Relaxed structures from a DFT study of an adlayer of CH3O on Mo/Si-terminated tetragonal MoSi2(110)

They can include metastable forms and reference structures, such as a clean host or a free molecule. Learned potentials proposed many of the starting structures, and made any amorphous part.

A slab (CH3Mo28OSi56), relaxed in rev-vdW-DF2 with the first 42 atoms held:
89
Lattice="12.0174 0 0 -6.0044 10.4182 0 0 0 25" pbc="T T F"
Si 10.746 0.245 6
Mo 8.155 0.744 6
Si 5.564 1.243 6
Si 3.021 1.733 6
Mo 0.43 2.232 6
Si 9.857 2.732 6
Si 7.314 3.222 6
Mo 4.723 3.721 6
Si 2.132 4.22 6
Si -0.411 4.71 6
Mo -3.002 5.209 6
Si 6.424 5.708 6
Si 3.881 6.198 6
Mo 1.29 6.697 6
Si -1.301 7.197 6
Si -3.844 7.686 6
Mo 5.583 8.186 6
Si 2.992 8.685 6
Si 0.449 9.175 6
Mo -2.142 9.674 6
Si -4.733 10.173 6
Mo 0 0 8.274
Si 9.426 0.499 8.274
Si 6.884 0.989 8.274
Mo 4.293 1.488 8.274
Si 1.702 1.988 8.274
Si -0.841 2.477 8.274
Mo 8.585 2.977 8.274
Si 5.994 3.476 8.274
Si 3.451 3.966 8.274
Mo 0.86 4.465 8.274
Si -1.731 4.964 8.274
Si 7.744 5.454 8.274
Mo 5.153 5.953 8.274
Si 2.562 6.452 8.274
Si 0.019 6.942 8.274
Mo -2.572 7.441 8.274
Si 6.854 7.941 8.274
Si 4.312 8.431 8.274
Mo 1.721 8.93 8.274
Si -0.871 9.429 8.274
Si -3.413 9.919 8.274
Mo 8.152 0.749 10.524
Mo 0.424 2.229 10.507
Si 7.324 3.223 10.549
Mo 4.719 3.715 10.549
Mo -2.989 5.216 10.511
Mo 1.294 6.7 10.523
Mo 5.582 8.184 10.512
Mo -2.146 9.671 10.508
Si 10.737 0.242 10.565
Si 5.555 1.241 10.598
Si 3.031 1.728 10.585
Si 9.865 2.735 10.565
Si 2.134 4.212 10.567
Si -0.406 4.713 10.563
Si 6.429 5.713 10.558
Si 3.882 6.192 10.578
Si -1.295 7.201 10.565
Si -3.845 7.686 10.569
Si 2.991 8.685 10.574
Si 0.451 9.176 10.562
Si -4.736 10.17 10.561
Mo 8.601 3.006 12.707
Mo 0.872 4.455 12.707
Mo 5.175 5.956 12.715
Mo -2.558 7.463 12.715
Mo 1.708 8.938 12.726
Mo 5.996 10.409 12.706
Si 9.378 0.524 12.844
Mo 4.268 1.46 12.79
Si 1.637 1.972 12.765
Si -0.816 2.467 12.836
Si 6.088 3.547 12.76
Si -1.74 4.981 12.83
Si 7.794 5.479 12.816
Si 0.039 6.927 12.822
Si 6.834 7.962 12.825
Si 4.342 8.425 12.82
Si -0.887 9.47 12.786
Si -3.411 9.92 12.81
Si 6.912 1.008 12.854
Si 2.543 6.475 12.858
Si 3.426 4.097 12.995
O 3.921 3.071 14.386
H 2.13 2.529 15.356
C 3.16 2.857 15.586
H 3.67 2.076 16.167
H 3.125 3.795 16.16

A slab (CH3Mo28OSi56), relaxed in rev-vdW-DF2 with the first 42 atoms held:
89
Lattice="12.0174 0 0 -6.0044 10.4182 0 0 0 25" pbc="T T F"
Si 10.746 0.245 6
Mo 8.155 0.744 6
Si 5.564 1.243 6
Si 3.021 1.733 6
Mo 0.43 2.232 6
Si 9.857 2.732 6
Si 7.314 3.222 6
Mo 4.723 3.721 6
Si 2.132 4.22 6
Si -0.411 4.71 6
Mo -3.002 5.209 6
Si 6.424 5.708 6
Si 3.881 6.198 6
Mo 1.29 6.697 6
Si -1.301 7.197 6
Si -3.844 7.686 6
Mo 5.583 8.186 6
Si 2.992 8.685 6
Si 0.449 9.175 6
Mo -2.142 9.674 6
Si -4.733 10.173 6
Mo 0 0 8.274
Si 9.426 0.499 8.274
Si 6.884 0.989 8.274
Mo 4.293 1.488 8.274
Si 1.702 1.988 8.274
Si -0.841 2.477 8.274
Mo 8.585 2.977 8.274
Si 5.994 3.476 8.274
Si 3.451 3.966 8.274
Mo 0.86 4.465 8.274
Si -1.731 4.964 8.274
Si 7.744 5.454 8.274
Mo 5.153 5.953 8.274
Si 2.562 6.452 8.274
Si 0.019 6.942 8.274
Mo -2.572 7.441 8.274
Si 6.854 7.941 8.274
Si 4.312 8.431 8.274
Mo 1.721 8.93 8.274
Si -0.871 9.429 8.274
Si -3.413 9.919 8.274
Mo 8.154 0.746 10.519
Mo 0.423 2.229 10.504
Mo 4.721 3.715 10.542
Mo -2.99 5.216 10.512
Mo 1.293 6.7 10.523
Mo 5.582 8.184 10.514
Mo -2.144 9.675 10.515
Si 10.738 0.241 10.565
Si 5.563 1.242 10.594
Si 3.032 1.731 10.585
Si 9.864 2.733 10.56
Si 7.322 3.223 10.551
Si 2.133 4.212 10.568
Si -0.409 4.713 10.563
Si 6.428 5.713 10.562
Si 3.881 6.19 10.579
Si -1.297 7.202 10.567
Si -3.845 7.686 10.57
Si 2.991 8.685 10.573
Si 0.451 9.177 10.564
Si -4.737 10.171 10.563
Mo 8.602 2.998 12.702
Mo 0.867 4.453 12.706
Mo 5.168 5.945 12.72
Mo -2.561 7.462 12.718
Mo 1.71 8.938 12.726
Mo 5.996 10.411 12.711
Si 9.382 0.525 12.837
Mo 4.269 1.476 12.784
Si 1.637 1.98 12.764
Si -0.821 2.465 12.826
Si 6.065 3.528 12.762
Si -1.745 4.978 12.831
Si 7.789 5.465 12.819
Si 0.037 6.93 12.822
Si 6.832 7.954 12.827
Si 4.339 8.416 12.819
Si -0.89 9.473 12.797
Si -3.414 9.92 12.813
Si 6.913 1.008 12.851
Si 2.539 6.469 12.854
Si 3.435 4.085 13.009
O 3.665 2.985 14.407
H 5.401 3.622 15.416
C 4.379 3.263 15.625
H 4.425 2.328 16.201
H 3.831 4.03 16.194

A slab (CH3Mo28OSi56), relaxed in rev-vdW-DF2 with the first 42 atoms held:
89
Lattice="12.0174 0 0 -6.0044 10.4182 0 0 0 25" pbc="T T F"
Si 10.746 0.245 6
Mo 8.155 0.744 6
Si 5.564 1.243 6
Si 3.021 1.733 6
Mo 0.43 2.232 6
Si 9.857 2.732 6
Si 7.314 3.222 6
Mo 4.723 3.721 6
Si 2.132 4.22 6
Si -0.411 4.71 6
Mo -3.002 5.209 6
Si 6.424 5.708 6
Si 3.881 6.198 6
Mo 1.29 6.697 6
Si -1.301 7.197 6
Si -3.844 7.686 6
Mo 5.583 8.186 6
Si 2.992 8.685 6
Si 0.449 9.175 6
Mo -2.142 9.674 6
Si -4.733 10.173 6
Mo 0 0 8.274
Si 9.426 0.499 8.274
Si 6.884 0.989 8.274
Mo 4.293 1.488 8.274
Si 1.702 1.988 8.274
Si -0.841 2.477 8.274
Mo 8.585 2.977 8.274
Si 5.994 3.476 8.274
Si 3.451 3.966 8.274
Mo 0.86 4.465 8.274
Si -1.731 4.964 8.274
Si 7.744 5.454 8.274
Mo 5.153 5.953 8.274
Si 2.562 6.452 8.274
Si 0.019 6.942 8.274
Mo -2.572 7.441 8.274
Si 6.854 7.941 8.274
Si 4.312 8.431 8.274
Mo 1.721 8.93 8.274
Si -0.871 9.429 8.274
Si -3.413 9.919 8.274
Mo 8.154 0.744 10.514
Mo 0.43 2.236 10.516
Mo 4.729 3.742 10.531
Mo -3.004 5.211 10.524
Mo 1.292 6.695 10.525
Mo 5.578 8.164 10.532
Mo -2.144 9.671 10.516
Si 10.745 0.251 10.562
Si 5.563 1.238 10.562
Si 3.02 1.73 10.563
Si 9.857 2.733 10.568
Si 7.315 3.219 10.557
Si 2.129 4.218 10.559
Si -0.415 4.71 10.576
Si 6.422 5.708 10.572
Si 3.894 6.196 10.596
Si -1.299 7.197 10.575
Si -3.841 7.689 10.557
Si 2.991 8.687 10.559
Si 0.446 9.174 10.569
Si -4.734 10.177 10.564
Mo 4.298 1.496 12.708
Mo 8.572 2.981 12.71
Mo 0.87 4.456 12.716
Mo -2.588 7.45 12.714
Mo 1.728 8.928 12.712
Mo 6.005 10.412 12.707
Si 9.401 0.514 12.831
Si 6.904 0.978 12.831
Si 1.672 1.98 12.833
Si -0.823 2.482 12.828
Si 5.99 3.41 12.804
Si 3.431 3.905 12.797
Si 7.786 5.449 12.802
Si 2.509 6.46 12.803
Si 6.869 8.007 12.795
Si 4.31 8.496 12.809
Si -0.893 9.423 12.829
Si -3.386 9.927 12.835
Si -1.757 4.972 12.864
Mo 5.14 5.955 12.942
Si 0.037 6.937 12.862
O 5.057 5.971 14.855
H 3.302 5.447 15.816
H 3.704 7.194 15.829
C 4.135 6.175 15.889
H 4.635 6.052 16.863

A slab (CH3Mo28OSi56), relaxed in rev-vdW-DF2 with the first 42 atoms held:
89
Lattice="12.0174 0 0 -6.0044 10.4182 0 0 0 25" pbc="T T F"
Si 10.746 0.245 6
Mo 8.155 0.744 6
Si 5.564 1.243 6
Si 3.021 1.733 6
Mo 0.43 2.232 6
Si 9.857 2.732 6
Si 7.314 3.222 6
Mo 4.723 3.721 6
Si 2.132 4.22 6
Si -0.411 4.71 6
Mo -3.002 5.209 6
Si 6.424 5.708 6
Si 3.881 6.198 6
Mo 1.29 6.697 6
Si -1.301 7.197 6
Si -3.844 7.686 6
Mo 5.583 8.186 6
Si 2.992 8.685 6
Si 0.449 9.175 6
Mo -2.142 9.674 6
Si -4.733 10.173 6
Mo 0 0 8.274
Si 9.426 0.499 8.274
Si 6.884 0.989 8.274
Mo 4.293 1.488 8.274
Si 1.702 1.988 8.274
Si -0.841 2.477 8.274
Mo 8.585 2.977 8.274
Si 5.994 3.476 8.274
Si 3.451 3.966 8.274
Mo 0.86 4.465 8.274
Si -1.731 4.964 8.274
Si 7.744 5.454 8.274
Mo 5.153 5.953 8.274
Si 2.562 6.452 8.274
Si 0.019 6.942 8.274
Mo -2.572 7.441 8.274
Si 6.854 7.941 8.274
Si 4.312 8.431 8.274
Mo 1.721 8.93 8.274
Si -0.871 9.429 8.274
Si -3.413 9.919 8.274
Mo 8.15 0.723 10.532
Mo 0.428 2.23 10.516
Mo 4.722 3.721 10.514
Mo -3.003 5.213 10.516
Mo 1.296 6.718 10.53
Mo 5.581 8.188 10.524
Mo -2.141 9.672 10.525
Si 10.748 0.248 10.556
Si 5.562 1.245 10.56
Si 3.018 1.732 10.569
Si 9.856 2.736 10.564
Si 7.312 3.227 10.562
Si 2.131 4.214 10.562
Si -0.412 4.706 10.563
Si 6.425 5.71 10.568
Si 3.882 6.195 10.557
Si -1.303 7.195 10.559
Si -3.847 7.687 10.576
Si 2.99 8.685 10.572
Si 0.462 9.172 10.596
Si -4.731 10.174 10.576
Mo 12.001 0.009 12.714
Mo 4.3 1.487 12.712
Mo 8.577 2.971 12.707
Mo 0.865 4.473 12.708
Mo 5.14 5.958 12.71
Mo -2.562 7.433 12.716
Si 9.441 0.566 12.794
Si 6.882 1.055 12.809
Si 1.679 1.982 12.829
Si -0.814 2.486 12.835
Si 5.969 3.491 12.831
Si 3.472 3.955 12.831
Si -1.76 4.956 12.833
Si 7.762 5.459 12.828
Si 2.557 6.387 12.805
Si 0 6.882 12.797
Si 4.354 8.425 12.802
Si -0.924 9.437 12.803
Si 6.828 7.949 12.864
Mo 1.708 8.932 12.942
Si -3.396 9.914 12.862
O 1.626 8.958 14.855
H -0.148 8.502 15.816
H 0.32 10.233 15.825
C 0.712 9.198 15.888
H 1.206 9.059 16.863

A slab (CH3Mo28OSi56), relaxed in rev-vdW-DF2 with the first 42 atoms held:
89
Lattice="12.0174 0 0 -6.0044 10.4182 0 0 0 25" pbc="T T F"
Si 10.746 0.245 6
Mo 8.155 0.744 6
Si 5.564 1.243 6
Si 3.021 1.733 6
Mo 0.43 2.232 6
Si 9.857 2.732 6
Si 7.314 3.222 6
Mo 4.723 3.721 6
Si 2.132 4.22 6
Si -0.411 4.71 6
Mo -3.002 5.209 6
Si 6.424 5.708 6
Si 3.881 6.198 6
Mo 1.29 6.697 6
Si -1.301 7.197 6
Si -3.844 7.686 6
Mo 5.583 8.186 6
Si 2.992 8.685 6
Si 0.449 9.175 6
Mo -2.142 9.674 6
Si -4.733 10.173 6
Mo 0 0 8.274
Si 9.426 0.499 8.274
Si 6.884 0.989 8.274
Mo 4.293 1.488 8.274
Si 1.702 1.988 8.274
Si -0.841 2.477 8.274
Mo 8.585 2.977 8.274
Si 5.994 3.476 8.274
Si 3.451 3.966 8.274
Mo 0.86 4.465 8.274
Si -1.731 4.964 8.274
Si 7.744 5.454 8.274
Mo 5.153 5.953 8.274
Si 2.562 6.452 8.274
Si 0.019 6.942 8.274
Mo -2.572 7.441 8.274
Si 6.854 7.941 8.274
Si 4.312 8.431 8.274
Mo 1.721 8.93 8.274
Si -0.871 9.429 8.274
Si -3.413 9.919 8.274
Mo 8.15 0.741 10.519
Mo 0.433 2.23 10.512
Mo 4.727 3.714 10.518
Mo -2.996 5.214 10.516
Mo 1.286 6.703 10.518
Mo 5.595 8.184 10.52
Mo -2.141 9.674 10.512
Si 10.752 0.233 10.551
Si 5.572 1.24 10.573
Si 3.024 1.726 10.57
Si 9.861 2.737 10.561
Si 7.314 3.226 10.569
Si 2.137 4.213 10.559
Si -0.41 4.711 10.56
Si 6.425 5.709 10.571
Si 3.891 6.206 10.554
Si -1.296 7.198 10.575
Si -3.844 7.69 10.573
Si 3.002 8.681 10.635
Si 0.449 9.175 10.559
Si -4.732 10.173 10.571
Mo 12 0.01 12.715
Si 9.432 0.538 12.749
Mo 4.305 1.467 12.721
Mo 8.594 2.993 12.712
Mo 0.865 4.45 12.702
Mo 5.138 5.956 12.716
Si 2.553 6.409 12.749
Mo -2.56 7.453 12.723
Si 1.683 1.975 12.821
Si -0.826 2.491 12.811
Si 5.978 3.478 12.836
Si 3.47 3.94 12.819
Si -1.734 4.979 12.817
Si 7.762 5.466 12.812
Mo 1.745 8.918 12.796
Si -0.847 9.417 12.783
Si -3.39 9.917 12.819
Si 6.931 1.01 12.853
Si 0.059 6.918 12.859
Si 6.805 7.952 12.864
Si 4.382 8.423 13.137
O 3.318 8.746 14.546
H 3.029 6.832 15.373
C 3.195 7.881 15.682
H 4.114 7.942 16.285
H 2.333 8.22 16.272

A slab (C3H9Mo28O3Si56), relaxed in rev-vdW-DF2 with the first 42 atoms held:
99
Lattice="12.0174 0 0 -6.0044 10.4182 0 0 0 25" pbc="T T F"
Si 10.746 0.245 6
Mo 8.155 0.744 6
Si 5.564 1.243 6
Si 3.021 1.733 6
Mo 0.43 2.232 6
Si 9.857 2.732 6
Si 7.314 3.222 6
Mo 4.723 3.721 6
Si 2.132 4.22 6
Si -0.411 4.71 6
Mo -3.002 5.209 6
Si 6.424 5.708 6
Si 3.881 6.198 6
Mo 1.29 6.697 6
Si -1.301 7.197 6
Si -3.844 7.686 6
Mo 5.583 8.186 6
Si 2.992 8.685 6
Si 0.449 9.175 6
Mo -2.142 9.674 6
Si -4.733 10.173 6
Mo 0 0 8.274
Si 9.426 0.499 8.274
Si 6.884 0.989 8.274
Mo 4.293 1.488 8.274
Si 1.702 1.988 8.274
Si -0.841 2.477 8.274
Mo 8.585 2.977 8.274
Si 5.994 3.476 8.274
Si 3.451 3.966 8.274
Mo 0.86 4.465 8.274
Si -1.731 4.964 8.274
Si 7.744 5.454 8.274
Mo 5.153 5.953 8.274
Si 2.562 6.452 8.274
Si 0.019 6.942 8.274
Mo -2.572 7.441 8.274
Si 6.854 7.941 8.274
Si 4.312 8.431 8.274
Mo 1.721 8.93 8.274
Si -0.871 9.429 8.274
Si -3.413 9.919 8.274
Mo 8.151 0.74 10.549
Mo 0.419 2.24 10.514
Mo 4.713 3.72 10.488
Mo -2.997 5.214 10.534
Mo 1.307 6.693 10.501
Mo 5.591 8.182 10.506
Mo -2.146 9.679 10.527
Si 10.732 0.239 10.562
Si 5.556 1.236 10.562
Si 3.004 1.737 10.552
Si 9.851 2.724 10.597
Si 7.324 3.228 10.571
Si 2.136 4.215 10.555
Si -0.41 4.714 10.554
Si 6.438 5.697 10.56
Si 3.888 6.199 10.559
Si -1.309 7.211 10.567
Si -3.843 7.683 10.6
Si 2.989 8.692 10.579
Si 0.445 9.165 10.595
Si -4.741 10.178 10.553
Mo 11.985 0.008 12.698
Mo 4.251 1.505 12.7
Si 5.924 3.474 12.739
Mo 0.881 4.484 12.702
Mo 5.185 5.936 12.693
Si 0.092 6.965 12.73
Si 6.824 1.072 12.792
Si 1.647 1.995 12.828
Mo 8.548 2.994 12.762
Si 3.473 3.991 12.799
Si -1.68 5.013 12.768
Si 2.586 6.446 12.82
Mo -2.523 7.457 12.763
Si 4.368 8.399 12.771
Mo 1.751 8.91 12.754
Si -3.448 9.982 12.768
Si -0.814 2.506 12.855
Si 6.846 7.969 12.863
Si 9.457 0.645 13.003
Si 7.788 5.613 13.015
Si -0.813 9.55 13.031
O 7.904 4.52 14.431
O 2.866 10.108 14.406
O -1.397 8.616 14.45
H 7.473 0.884 15.434
H -2.34 5.05 15.436
H -2.811 9.835 15.42
C 8.308 0.189 15.629
C 8.629 4.774 15.644
C -1.985 9.139 15.648
H 9.092 0.714 16.198
H 8.603 3.853 16.244
H 8.139 5.594 16.194
H -2.371 8.29 16.23
H -1.214 9.672 16.23
H 1.941 9.742 16.202

A slab (C3H9Mo28O3Si56), relaxed in rev-vdW-DF2 with the first 42 atoms held:
99
Lattice="12.0174 0 0 -6.0044 10.4182 0 0 0 25" pbc="T T F"
Si 10.746 0.245 6
Mo 8.155 0.744 6
Si 5.564 1.243 6
Si 3.021 1.733 6
Mo 0.43 2.232 6
Si 9.857 2.732 6
Si 7.314 3.222 6
Mo 4.723 3.721 6
Si 2.132 4.22 6
Si -0.411 4.71 6
Mo -3.002 5.209 6
Si 6.424 5.708 6
Si 3.881 6.198 6
Mo 1.29 6.697 6
Si -1.301 7.197 6
Si -3.844 7.686 6
Mo 5.583 8.186 6
Si 2.992 8.685 6
Si 0.449 9.175 6
Mo -2.142 9.674 6
Si -4.733 10.173 6
Mo 0 0 8.274
Si 9.426 0.499 8.274
Si 6.884 0.989 8.274
Mo 4.293 1.488 8.274
Si 1.702 1.988 8.274
Si -0.841 2.477 8.274
Mo 8.585 2.977 8.274
Si 5.994 3.476 8.274
Si 3.451 3.966 8.274
Mo 0.86 4.465 8.274
Si -1.731 4.964 8.274
Si 7.744 5.454 8.274
Mo 5.153 5.953 8.274
Si 2.562 6.452 8.274
Si 0.019 6.942 8.274
Mo -2.572 7.441 8.274
Si 6.854 7.941 8.274
Si 4.312 8.431 8.274
Mo 1.721 8.93 8.274
Si -0.871 9.429 8.274
Si -3.413 9.919 8.274
Si 10.747 0.254 10.55
Mo 8.146 0.734 10.511
Si 5.561 1.245 10.548
Mo 0.432 2.225 10.505
Si 9.864 2.733 10.549
Mo 4.728 3.72 10.511
Mo -2.993 5.212 10.508
Si -1.321 7.205 10.532
Mo 5.571 8.184 10.543
Mo -2.149 9.678 10.519
Si 3.015 1.732 10.562
Si 7.313 3.228 10.556
Si 2.122 4.209 10.573
Si -0.408 4.697 10.588
Si 6.419 5.714 10.577
Si 3.891 6.184 10.565
Mo 1.304 6.718 10.586
Si -3.859 7.684 10.567
Si 2.981 8.694 10.559
Si 0.456 9.182 10.591
Si -4.737 10.164 10.579
Mo 11.992 0.004 12.711
Mo 4.304 1.492 12.703
Mo 8.598 2.976 12.689
Si -0.117 6.948 12.718
Mo -2.591 7.456 12.701
Si 4.288 8.509 12.744
Si 9.422 0.568 12.778
Si 6.893 1.06 12.776
Si 1.689 1.989 12.821
Si -0.805 2.501 12.807
Si 6.003 3.482 12.841
Si 3.507 3.95 12.768
Mo 0.88 4.443 12.755
Si 7.801 5.441 12.772
Mo 5.174 5.938 12.755
Si -0.943 9.457 12.796
Si -1.743 4.96 12.874
Si 2.683 6.439 12.914
Mo 1.695 8.986 12.928
Si -3.408 9.933 12.878
Si 6.886 8.029 13.049
O 1.735 5.915 14.339
O 6.255 7.095 14.444
O 1.596 8.87 14.858
H 4.779 8.24 15.42
H 3.126 4.798 15.451
C 2.299 5.517 15.595
C 5.667 7.623 15.643
H -0.042 7.911 15.682
C 0.591 8.812 15.828
H -0.071 9.7 15.766
H 2.673 6.412 16.117
H 1.5 5.044 16.183
H 6.411 8.236 16.174
H 5.374 6.767 16.268
H 1.041 8.776 16.835

A slab (C3H9Mo28O3Si56), relaxed in rev-vdW-DF2 with the first 42 atoms held:
99
Lattice="12.0174 0 0 -6.0044 10.4182 0 0 0 25" pbc="T T F"
Si 10.746 0.245 6
Mo 8.155 0.744 6
Si 5.564 1.243 6
Si 3.021 1.733 6
Mo 0.43 2.232 6
Si 9.857 2.732 6
Si 7.314 3.222 6
Mo 4.723 3.721 6
Si 2.132 4.22 6
Si -0.411 4.71 6
Mo -3.002 5.209 6
Si 6.424 5.708 6
Si 3.881 6.198 6
Mo 1.29 6.697 6
Si -1.301 7.197 6
Si -3.844 7.686 6
Mo 5.583 8.186 6
Si 2.992 8.685 6
Si 0.449 9.175 6
Mo -2.142 9.674 6
Si -4.733 10.173 6
Mo 0 0 8.274
Si 9.426 0.499 8.274
Si 6.884 0.989 8.274
Mo 4.293 1.488 8.274
Si 1.702 1.988 8.274
Si -0.841 2.477 8.274
Mo 8.585 2.977 8.274
Si 5.994 3.476 8.274
Si 3.451 3.966 8.274
Mo 0.86 4.465 8.274
Si -1.731 4.964 8.274
Si 7.744 5.454 8.274
Mo 5.153 5.953 8.274
Si 2.562 6.452 8.274
Si 0.019 6.942 8.274
Mo -2.572 7.441 8.274
Si 6.854 7.941 8.274
Si 4.312 8.431 8.274
Mo 1.721 8.93 8.274
Si -0.871 9.429 8.274
Si -3.413 9.919 8.274
Mo 8.148 0.744 10.511
Mo 0.424 2.23 10.499
Si 9.858 2.726 10.547
Mo 4.735 3.723 10.533
Mo -2.99 5.212 10.505
Mo 1.293 6.691 10.546
Si -1.304 7.206 10.539
Mo 5.581 8.182 10.538
Mo -2.152 9.681 10.505
Si 10.739 0.245 10.551
Si 5.566 1.245 10.566
Si 3.01 1.731 10.55
Si 7.317 3.233 10.561
Si 2.112 4.222 10.569
Si -0.409 4.708 10.595
Si 6.406 5.718 10.611
Si 3.888 6.188 10.622
Si -3.854 7.685 10.556
Si 2.981 8.675 10.555
Si 0.443 9.182 10.558
Si -4.735 10.166 10.572
Mo 11.99 0.003 12.704
Mo 4.276 1.496 12.693
Mo 8.604 2.986 12.695
Si 3.44 3.943 12.703
Mo -2.571 7.47 12.69
Si 4.272 8.471 12.747
Mo 1.71 8.934 12.715
Si 9.398 0.519 12.8
Si 6.912 0.987 12.842
Si 1.664 1.975 12.807
Si -0.81 2.508 12.785
Mo 0.865 4.427 12.784
Si -1.743 4.989 12.844
Si 7.825 5.466 12.753
Mo 5.187 5.944 12.844
Si -0.027 7.05 12.756
Si -0.913 9.456 12.811
Si -3.393 9.931 12.842
Si 6.049 3.334 12.967
Si 6.927 8.05 13.007
Si 2.634 6.522 13.065
O 5.612 4.233 14.43
O 1.727 5.756 14.439
O 6.284 7.203 14.447
H 3.226 4.553 15.304
H 7.387 4.904 15.36
H 5.023 8.626 15.358
C 6.46 4.351 15.584
C 2.367 5.186 15.591
C 5.745 7.833 15.62
H 6.716 3.342 15.945
H 1.623 4.574 16.121
H 2.713 6.001 16.247
H 5.236 7.064 16.216
H 6.572 8.271 16.201
H 5.894 4.886 16.36

A slab (C5H15Mo28O5Si56), relaxed in rev-vdW-DF2 with the first 42 atoms held:
109
Lattice="12.0174 0 0 -6.0044 10.4182 0 0 0 25" pbc="T T F"
Si 10.746 0.245 6
Mo 8.155 0.744 6
Si 5.564 1.243 6
Si 3.021 1.733 6
Mo 0.43 2.232 6
Si 9.857 2.732 6
Si 7.314 3.222 6
Mo 4.723 3.721 6
Si 2.132 4.22 6
Si -0.411 4.71 6
Mo -3.002 5.209 6
Si 6.424 5.708 6
Si 3.881 6.198 6
Mo 1.29 6.697 6
Si -1.301 7.197 6
Si -3.844 7.686 6
Mo 5.583 8.186 6
Si 2.992 8.685 6
Si 0.449 9.175 6
Mo -2.142 9.674 6
Si -4.733 10.173 6
Mo 0 0 8.274
Si 9.426 0.499 8.274
Si 6.884 0.989 8.274
Mo 4.293 1.488 8.274
Si 1.702 1.988 8.274
Si -0.841 2.477 8.274
Mo 8.585 2.977 8.274
Si 5.994 3.476 8.274
Si 3.451 3.966 8.274
Mo 0.86 4.465 8.274
Si -1.731 4.964 8.274
Si 7.744 5.454 8.274
Mo 5.153 5.953 8.274
Si 2.562 6.452 8.274
Si 0.019 6.942 8.274
Mo -2.572 7.441 8.274
Si 6.854 7.941 8.274
Si 4.312 8.431 8.274
Mo 1.721 8.93 8.274
Si -0.871 9.429 8.274
Si -3.413 9.919 8.274
Mo 8.16 0.76 10.515
Si 5.579 1.243 10.547
Si 3.031 1.73 10.532
Mo 4.719 3.722 10.51
Si 6.4 5.71 10.541
Mo 1.279 6.679 10.504
Mo 5.586 8.169 10.523
Si 3.004 8.678 10.549
Si 0.45 9.181 10.544
Mo -2.129 9.693 10.5
Si 10.758 0.223 10.573
Mo 0.422 2.257 10.569
Si 9.846 2.722 10.582
Si 7.317 3.213 10.588
Si 2.126 4.222 10.588
Si -0.402 4.712 10.57
Mo 9.019 5.191 10.601
Si 3.884 6.199 10.567
Si -1.304 7.212 10.567
Si -3.829 7.705 10.555
Si -4.734 10.173 10.562
Mo 4.315 1.497 12.687
Si 1.817 1.978 12.727
Si 7.59 5.525 12.721
Si 2.525 6.493 12.73
Mo -2.56 7.491 12.731
Mo 1.738 8.919 12.672
Mo 6.021 10.396 12.729
Si 9.385 0.467 12.771
Si 6.873 0.923 12.804
Si 5.937 3.479 12.798
Si 3.496 3.965 12.824
Mo 5.112 5.935 12.775
Si 0.056 7.003 12.769
Si 6.904 8.032 12.759
Si -0.888 9.438 12.844
Si -3.373 9.925 12.818
Si -0.906 2.442 12.937
Mo 8.537 2.956 12.881
Mo 0.878 4.481 12.879
Si -1.664 4.937 12.882
Si 4.318 8.515 13.056
O -2.33 5.813 14.291
O -0.302 1.631 14.4
O 4.504 7.38 14.449
O 8.527 3.124 14.846
O 0.865 4.359 14.848
H -0.658 6.362 15.434
H 6.256 7.998 15.438
H 10.006 1.035 15.467
C 11.017 1.445 15.637
H 2.023 2.817 15.611
H 2.783 4.437 15.65
H 7.167 4.504 15.588
C -1.685 5.979 15.564
H 6.649 2.794 15.675
C 5.245 7.61 15.657
C 7.529 3.466 15.761
C 1.816 3.899 15.761
H -1.089 2.415 16.15
H -1.648 5.003 16.071
H -2.283 6.696 16.146
H -0.41 0.744 16.245
H 5.324 6.65 16.187
H 4.701 8.338 16.279
H 7.923 3.398 16.791
H 1.449 4.047 16.793
